Relaxed structures from a DFT study of the fcc Cu(111) / 4 atomic planes of bcc Nb(110) / fcc Cu(111) junction

They can include metastable forms and reference structures, such as a clean host or a free molecule. Learned potentials proposed many of the starting structures, and made any amorphous part.

The stack (Cu137Nb40), relaxed in r2SCAN under constraints:
177
Lattice="8.6998 0 0 2.3074 8.8964 0 0 0 42" pbc="T T F"
Cu 2.976 0.09 6.5
Cu 7.326 0.09 6.5
Cu 0.82 1.361 6.5
Cu 5.17 1.361 6.5
Cu 3.014 2.632 6.5
Cu 7.363 2.632 6.5
Cu 5.207 3.903 6.5
Cu 9.557 3.903 6.5
Cu 3.051 5.173 6.5
Cu 7.401 5.173 6.5
Cu 5.245 6.444 6.5
Cu 9.595 6.444 6.5
Cu 3.089 7.715 6.5
Cu 7.439 7.715 6.5
Cu 1.511 0.072 8.565
Cu 5.861 0.072 8.565
Cu 3.704 1.343 8.565
Cu 8.054 1.343 8.565
Cu 1.548 2.614 8.565
Cu 5.898 2.614 8.565
Cu 3.742 3.885 8.565
Cu 8.092 3.885 8.565
Cu 1.586 5.156 8.565
Cu 5.936 5.156 8.565
Cu 3.78 6.426 8.565
Cu 8.13 6.426 8.565
Cu 5.974 7.697 8.565
Cu 10.324 7.697 8.565
Cu 0.056 0.064 10.609
Cu 4.414 0.056 10.632
Cu 2.252 1.32 10.633
Cu 6.593 1.332 10.646
Cu 4.444 2.589 10.643
Cu 8.78 2.581 10.646
Cu 2.278 3.845 10.631
Cu 6.638 3.86 10.648
Cu 4.477 5.128 10.622
Cu 8.825 5.113 10.614
Cu 2.327 6.398 10.586
Cu 6.69 6.407 10.63
Cu 4.526 7.683 10.593
Cu 8.875 7.687 10.612
Cu 5.216 6.421 12.637
Cu 9.536 6.359 12.607
Cu 3.056 7.649 12.605
Cu 2.968 0.012 12.688
Cu 7.32 0.053 12.689
Cu 0.815 1.297 12.719
Cu 2.99 2.567 12.723
Cu 9.482 3.816 12.717
Cu 5.165 3.851 12.705
Cu 2.967 5.115 12.662
Cu 7.383 5.129 12.722
Cu 7.464 7.664 12.706
Cu 5.137 1.287 12.756
Cu 7.305 2.557 12.777
Cu 10.273 7.506 14.59
Cu 5.873 5.237 14.659
Cu 3.726 6.371 14.688
Cu 3.814 8.768 14.725
Cu 6.004 0.03 14.84
Cu 3.601 1.21 14.82
Cu 1.549 2.629 14.82
Cu 3.638 3.961 14.753
Cu 9.984 5.127 14.764
Cu 6.151 7.625 14.76
Cu 8.174 1.266 14.861
Cu 5.675 2.578 14.877
Cu 7.84 3.82 14.866
Nb 8.102 6.35 16.769
Nb 2.639 5.472 17.027
Nb 4.851 7.22 17.031
Nb 10.31 8.181 17.032
Nb 4.686 0.104 17.096
Nb 1.504 1.037 17.076
Nb 6.929 1.875 17.119
Nb 3.693 2.759 17.091
Nb 9.179 3.679 17.099
Nb 5.918 4.495 17.075
Nb 9.727 5.945 19.304
Nb 6.486 6.777 19.333
Nb 3.1 0.533 19.385
Nb 8.548 1.442 19.398
Nb 5.331 2.308 19.392
Nb 2.077 3.247 19.364
Nb 7.539 4.152 19.353
Nb 4.279 5.026 19.369
Nb 3.235 7.679 19.358
Nb 8.66 8.522 19.375
Nb 3.713 2.774 21.645
Nb 9.147 3.704 21.626
Nb 4.745 0.058 21.735
Nb 1.485 0.989 21.671
Nb 6.929 1.874 21.692
Nb 5.926 4.594 21.663
Nb 2.665 5.479 21.66
Nb 8.093 6.388 21.716
Nb 4.846 7.229 21.728
Nb 10.296 8.116 21.72
Nb 5.327 2.304 23.92
Nb 2.076 3.233 23.929
Nb 7.528 4.161 23.903
Nb 4.305 4.951 23.942
Nb 3.098 0.602 23.962
Nb 8.545 1.508 23.952
Nb 9.757 5.865 23.951
Nb 3.22 7.681 24.029
Nb 6.413 6.835 24.246
Nb 8.727 8.534 24.242
Cu 4.145 3.19 26.142
Cu 8.734 3.334 26.134
Cu 6.209 4.547 26.12
Cu 8.313 5.911 26.137
Cu 4.527 0.561 26.177
Cu 2.074 1.881 26.231
Cu 6.64 1.977 26.151
Cu 2.113 4.658 26.208
Cu 8.681 0.563 26.324
Cu 4.189 5.983 26.268
Cu 10.527 7.128 26.261
Cu 4.576 8.321 26.276
Cu 3.598 1.998 28.249
Cu 5.764 3.299 28.21
Cu 7.923 4.583 28.201
Cu 5.811 5.909 28.186
Cu 8.007 7.185 28.196
Cu 1.407 0.739 28.336
Cu 5.785 0.799 28.26
Cu 7.974 2.053 28.26
Cu 1.446 3.302 28.253
Cu 3.624 4.578 28.255
Cu 10.093 5.834 28.289
Cu 3.592 7.147 28.306
Cu 5.892 8.404 28.299
Cu 10.164 8.401 28.353
Cu 0.699 2.07 30.343
Cu 5.048 2.08 30.324
Cu 2.894 3.333 30.323
Cu 7.233 3.346 30.311
Cu 5.091 4.618 30.304
Cu 9.416 4.589 30.325
Cu 2.913 5.862 30.334
Cu 7.275 5.888 30.285
Cu 5.115 7.146 30.322
Cu 9.458 7.138 30.345
Cu 7.328 8.428 30.325
Cu 2.859 0.797 30.355
Cu 7.202 0.815 30.35
Cu 2.957 8.418 30.373
Cu 4.306 0.82 32.388
Cu 8.656 0.82 32.388
Cu 2.15 2.09 32.388
Cu 6.5 2.09 32.388
Cu 4.344 3.361 32.388
Cu 8.694 3.361 32.388
Cu 2.188 4.632 32.388
Cu 6.538 4.632 32.388
Cu 4.382 5.903 32.388
Cu 8.731 5.903 32.388
Cu 2.225 7.174 32.388
Cu 6.575 7.174 32.388
Cu 4.419 8.445 32.388
Cu 8.769 8.445 32.388
Cu 1.421 0.837 34.454
Cu 5.771 0.837 34.454
Cu 3.615 2.108 34.454
Cu 7.965 2.108 34.454
Cu 1.459 3.379 34.454
Cu 5.809 3.379 34.454
Cu 3.653 4.65 34.454
Cu 8.003 4.65 34.454
Cu 5.847 5.921 34.454
Cu 10.197 5.921 34.454
Cu 3.691 7.192 34.454
Cu 8.04 7.192 34.454
Cu 5.884 8.463 34.454
Cu 10.234 8.463 34.454

One of the parted halves (Cu70Nb40), relaxed in r2SCAN with the first 28 atoms held:
110
Lattice="8.6998 0 0 2.3074 8.8964 0 0 0 42" pbc="T T F"
Cu 2.976 0.09 6.5
Cu 7.326 0.09 6.5
Cu 0.82 1.361 6.5
Cu 5.17 1.361 6.5
Cu 3.014 2.632 6.5
Cu 7.363 2.632 6.5
Cu 5.207 3.903 6.5
Cu 9.557 3.903 6.5
Cu 3.051 5.173 6.5
Cu 7.401 5.173 6.5
Cu 5.245 6.444 6.5
Cu 9.595 6.444 6.5
Cu 3.089 7.715 6.5
Cu 7.439 7.715 6.5
Cu 1.511 0.072 8.565
Cu 5.861 0.072 8.565
Cu 3.704 1.343 8.565
Cu 8.054 1.343 8.565
Cu 1.548 2.614 8.565
Cu 5.898 2.614 8.565
Cu 3.742 3.885 8.565
Cu 8.092 3.885 8.565
Cu 1.586 5.156 8.565
Cu 5.936 5.156 8.565
Cu 3.78 6.426 8.565
Cu 8.13 6.426 8.565
Cu 5.974 7.697 8.565
Cu 10.324 7.697 8.565
Cu 0.056 0.069 10.608
Cu 4.41 0.064 10.607
Cu 2.24 1.334 10.639
Cu 6.593 1.334 10.629
Cu 8.781 2.595 10.644
Cu 2.273 3.846 10.637
Cu 4.469 5.105 10.608
Cu 8.824 5.126 10.638
Cu 2.328 6.401 10.615
Cu 6.678 6.391 10.593
Cu 4.526 7.684 10.597
Cu 8.879 7.681 10.596
Cu 4.426 2.59 10.662
Cu 6.62 3.855 10.654
Cu 5.19 6.343 12.587
Cu 7.411 7.643 12.599
Cu 3.066 7.707 12.625
Cu 7.299 0.041 12.662
Cu 2.966 0.064 12.659
Cu 0.783 1.308 12.739
Cu 5.157 1.308 12.724
Cu 7.336 2.576 12.742
Cu 9.512 3.841 12.732
Cu 2.99 5.083 12.665
Cu 7.331 5.108 12.714
Cu 9.549 6.411 12.663
Cu 2.961 2.556 12.797
Cu 5.137 3.819 12.775
Cu 5.929 7.554 14.549
Cu 3.711 6.427 14.576
Cu 1.507 5.229 14.73
Cu 10.365 7.673 14.74
Cu 8.154 8.77 14.696
Cu 1.644 0.039 14.808
Cu 8.007 1.194 14.821
Cu 8.06 3.915 14.822
Cu 8.03 6.365 14.772
Cu 3.847 1.273 14.881
Cu 1.412 2.534 14.896
Cu 5.967 2.578 14.868
Cu 3.542 3.845 14.918
Cu 5.749 5.099 14.865
Nb 5.936 0.824 17.118
Nb 8.125 2.546 17.145
Nb 1.63 4.267 17.137
Nb 7.1 5.215 17.144
Nb 3.854 6.044 17.085
Nb 9.271 6.99 17.104
Nb 6.057 7.927 17.062
Nb 2.736 8.765 17.129
Nb 2.631 1.653 17.168
Nb 4.879 3.428 17.17
Nb 7.552 0.319 19.426
Nb 4.285 1.203 19.441
Nb 1.049 2.082 19.447
Nb 6.492 2.999 19.448
Nb 3.257 3.873 19.448
Nb 8.696 4.768 19.43
Nb 5.457 5.675 19.419
Nb 2.197 6.527 19.407
Nb 7.658 7.457 19.406
Nb 4.397 8.302 19.411
Nb 5.923 0.759 21.779
Nb 2.668 1.644 21.788
Nb 8.122 2.543 21.785
Nb 4.873 3.432 21.789
Nb 1.621 4.324 21.781
Nb 7.075 5.219 21.775
Nb 3.822 6.101 21.77
Nb 9.275 6.993 21.769
Nb 6.026 7.877 21.769
Nb 2.774 8.76 21.774
Nb 7.548 0.318 24.011
Nb 4.292 1.197 24.011
Nb 1.049 2.097 24.01
Nb 6.493 2.985 24.012
Nb 3.249 3.878 24.009
Nb 8.697 4.771 24.013
Nb 5.45 5.656 24.007
Nb 2.196 6.547 24.012
Nb 7.654 7.434 24.008
Nb 4.394 8.316 24.01

One of the parted halves (Cu70), relaxed in r2SCAN with the first 28 atoms held:
70
Lattice="8.6998 0 0 2.3074 8.8964 0 0 0 42" pbc="T T F"
Cu 2.147 0.126 32.655
Cu 6.496 0.126 32.655
Cu 4.34 1.397 32.655
Cu 8.69 1.397 32.655
Cu 2.184 2.668 32.655
Cu 6.534 2.668 32.655
Cu 4.378 3.939 32.655
Cu 8.728 3.939 32.655
Cu 2.222 5.21 32.655
Cu 6.572 5.21 32.655
Cu 4.416 6.481 32.655
Cu 8.766 6.481 32.655
Cu 2.26 7.752 32.655
Cu 6.61 7.752 32.655
Cu 0.681 0.108 34.72
Cu 5.031 0.108 34.72
Cu 2.875 1.379 34.72
Cu 7.225 1.379 34.72
Cu 0.719 2.65 34.72
Cu 5.069 2.65 34.72
Cu 2.913 3.921 34.72
Cu 7.263 3.921 34.72
Cu 5.107 5.192 34.72
Cu 9.457 5.192 34.72
Cu 2.951 6.463 34.72
Cu 7.301 6.463 34.72
Cu 5.145 7.734 34.72
Cu 9.495 7.734 34.72
Cu 2.199 0.175 26.49
Cu 6.549 0.175 26.493
Cu 4.393 1.446 26.494
Cu 8.743 1.445 26.49
Cu 2.237 2.717 26.49
Cu 6.586 2.716 26.492
Cu 4.431 3.987 26.493
Cu 8.78 3.988 26.49
Cu 2.274 5.259 26.492
Cu 6.624 5.259 26.491
Cu 4.468 6.529 26.49
Cu 8.818 6.53 26.492
Cu 2.313 7.801 26.492
Cu 6.662 7.801 26.491
Cu 0.732 0.163 28.537
Cu 5.081 0.163 28.538
Cu 2.925 1.434 28.537
Cu 7.275 1.433 28.536
Cu 0.769 2.704 28.536
Cu 5.119 2.704 28.537
Cu 2.962 3.975 28.537
Cu 7.313 3.975 28.537
Cu 5.157 5.246 28.537
Cu 9.506 5.246 28.536
Cu 3.001 6.517 28.537
Cu 7.35 6.517 28.537
Cu 5.194 7.789 28.536
Cu 9.546 7.788 28.537
Cu 3.613 0.145 30.596
Cu 7.964 0.144 30.596
Cu 1.457 1.415 30.597
Cu 5.807 1.415 30.596
Cu 3.651 2.686 30.596
Cu 8.001 2.686 30.596
Cu 1.495 3.956 30.596
Cu 5.845 3.957 30.597
Cu 3.689 5.227 30.596
Cu 8.039 5.228 30.596
Cu 5.883 6.499 30.596
Cu 10.232 6.499 30.596
Cu 3.727 7.77 30.596
Cu 8.077 7.769 30.597
